Relaxed structures: Fm-3m Pd(100) on F-43m HfPdSn(100)

5 cells of Pd(100) on 2 of HfPdSn(100), with [031] along [001]; the film is strained by +2.3% and +2.3% in the plane and −3.6% along its normal. The learned potential PET-MAD placed the film on the substrate, for up to three pairs of terminations. DFT then relaxed up to 6 Å on each side of the interface, with the rest of the substrate held and the rest of the film rigid, and the same atoms of each slab alone.

The interface (Hf14Pd44Sn14), relaxed in r2SCAN+rVV10:
72
Lattice="4.4555 4.4555 0 -4.4555 4.4555 0 0 0 46.08" pbc="T T F"
Pd -2.224 4.452 7.039
Sn 2.229 2.405 8.183
Sn 2.229 6.503 8.185
Hf 0.012 4.457 8.41
Hf 4.443 4.459 8.408
Pd 0.001 2.229 9.927
Pd 0 6.684 9.927
Hf 2.229 2.232 11.473
Sn -4.453 4.456 11.492
Sn -0.002 4.456 11.493
Hf 2.229 6.68 11.474
Pd -2.228 4.455 13.049
Pd 2.228 4.455 13.049
Hf 0 0 14.624
Sn -2.228 2.228 14.624
Sn 2.228 2.228 14.624
Hf 0 4.455 14.624
Pd 0 2.228 16.2
Pd 0 6.683 16.2
Sn 0 0 17.775
Hf -2.228 2.228 17.775
Hf 2.228 2.228 17.775
Sn 0 4.455 17.775
Pd -2.228 4.455 19.35
Pd 2.228 4.455 19.35
Hf 0 0 20.925
Sn -2.228 2.228 20.925
Sn 2.228 2.228 20.925
Hf 0 4.455 20.925
Pd 0 2.228 22.501
Pd 0 6.683 22.501
Sn 0 0.007 24.081
Sn -0.006 4.448 24.081
Hf -2.221 6.681 24.076
Hf 2.218 6.684 24.076
Pd 2.224 4.454 25.629
Pd -2.231 4.454 25.653
Sn -2.166 6.667 27.202
Sn 2.151 6.696 27.202
Hf 0.017 4.521 27.3
Hf -0.027 8.841 27.296
Pd -0.009 2.223 28.414
Pd -0.01 6.681 28.926
Pd 1.979 3.166 29.738
Pd 2.455 5.742 29.739
Pd -0.945 4.214 29.755
Pd -3.538 4.69 29.761
Pd -0.014 2.225 31.492
Pd -2.72 3.06 31.638
Pd 3.575 4.005 31.643
Pd 0.851 4.9 31.64
Pd -1.763 5.842 31.636
Pd 1.756 3.117 33.489
Pd -0.911 3.985 33.477
Pd -3.573 4.918 33.477
Pd 2.67 5.786 33.489
Pd -0.015 6.679 33.525
Pd -0.015 2.224 35.349
Pd -2.688 3.115 35.349
Pd 3.55 4.006 35.349
Pd 0.876 4.897 35.349
Pd -1.797 5.788 35.349
Pd 1.768 3.115 37.208
Pd -0.905 4.007 37.208
Pd -3.579 4.898 37.208
Pd 2.659 5.789 37.208
Pd -0.014 6.68 37.208
Pd -0.013 2.224 39.056
Pd -2.686 3.115 39.056
Pd 3.552 4.006 39.056
Pd 0.878 4.897 39.056
Pd -1.795 5.789 39.056

The strained slab of Fm-3m Pd(100) alone (Pd30), relaxed in r2SCAN+rVV10:
30
Lattice="4.4555 4.4555 0 -4.4555 4.4555 0 0 0 22.4" pbc="T T F"
Pd 1.764 3.116 6.563
Pd -0.91 4.004 6.563
Pd -3.58 4.898 6.563
Pd 2.659 5.785 6.562
Pd -0.016 6.678 6.561
Pd -0.02 2.222 8.413
Pd -2.694 3.113 8.411
Pd 3.545 4.004 8.411
Pd 0.87 4.897 8.412
Pd -1.801 5.787 8.412
Pd 1.761 3.112 10.27
Pd -0.912 4.003 10.271
Pd -3.585 4.894 10.271
Pd 2.652 5.785 10.271
Pd -0.022 6.676 10.271
Pd -0.021 2.22 12.131
Pd -2.695 3.111 12.131
Pd 3.543 4.002 12.131
Pd 0.87 4.893 12.131
Pd -1.804 5.784 12.131
Pd 1.761 3.111 13.99
Pd -0.912 4.003 13.99
Pd -3.585 4.894 13.99
Pd 2.653 5.785 13.99
Pd -0.021 6.676 13.99
Pd -0.019 2.22 15.838
Pd -2.693 3.111 15.838
Pd 3.545 4.002 15.838
Pd 0.872 4.894 15.838
Pd -1.802 5.785 15.838
